Relaxed structures: Cmcm LaRh(010) on Fm-3m LiF(100)

1 cell of LaRh(010) on 2 of LiF(100), with [001] along [001]; the film is strained by +0.0% and −3.2% in the plane and +2.7% along its normal. The learned potential PET-MAD placed the film on the substrate, for up to three pairs of terminations. DFT then relaxed up to 6 Å on each side of the interface, with the rest of the substrate held and the rest of the film rigid, and the same atoms of each slab alone.

The interface (18 F, 4 La, 18 Li and 4 Rh atoms), relaxed in r2SCAN+rVV10:
44
Lattice="2.8046 2.8046 0 -2.8046 2.8046 0 0 0 40.96" pbc="T T F"
F -1.398 1.402 6.536
F -1.398 4.207 6.536
Li -2.803 2.803 6.618
Li 0.001 2.803 6.618
Li -1.398 1.404 8.552
F -2.802 2.804 8.562
F 0.003 2.804 8.562
Li -1.398 4.209 8.552
Li 0 0 10.552
F -1.402 1.402 10.552
F 1.402 1.402 10.552
Li 0 2.805 10.552
F 0 0 12.535
Li -1.402 1.402 12.535
Li 1.402 1.402 12.535
F 0 2.805 12.535
Li 0 0 14.518
F -1.402 1.402 14.518
F 1.402 1.402 14.518
Li 0 2.805 14.518
F 0 0 16.501
Li -1.402 1.402 16.501
Li 1.402 1.402 16.501
F 0 2.805 16.501
F -1.403 1.402 18.491
F 1.402 1.402 18.482
Li -0.001 2.805 18.487
Li 2.804 2.805 18.488
Li 1.401 1.402 20.493
F -0.001 2.805 20.484
F 2.804 2.804 20.485
Li 1.401 4.206 20.467
F 1.401 1.402 22.368
Li -0.002 2.805 22.499
Li 2.804 2.804 22.517
F 1.402 4.206 22.736
La 1.402 4.202 25.537
Rh -1.388 4.2 26.136
Rh 0.003 0.003 28.178
La 0.003 2.804 28.756
La -2.803 2.804 31.379
Rh 0.005 2.808 31.929
Rh -1.389 1.396 33.992
La -1.393 4.201 34.581

The strained slab of Cmcm LaRh(010) alone (4 La and 4 Rh atoms), relaxed in r2SCAN+rVV10:
8
Lattice="2.8046 2.8046 0 -2.8046 2.8046 0 0 0 22.4" pbc="T T F"
La -1.405 1.406 6.602
Rh 1.401 1.407 7.225
Rh -0.004 0.006 9.252
La -0.004 2.811 9.836
La -0.004 0.005 12.476
Rh -0.001 2.812 13.026
Rh -1.395 1.401 15.089
La -1.398 4.206 15.679
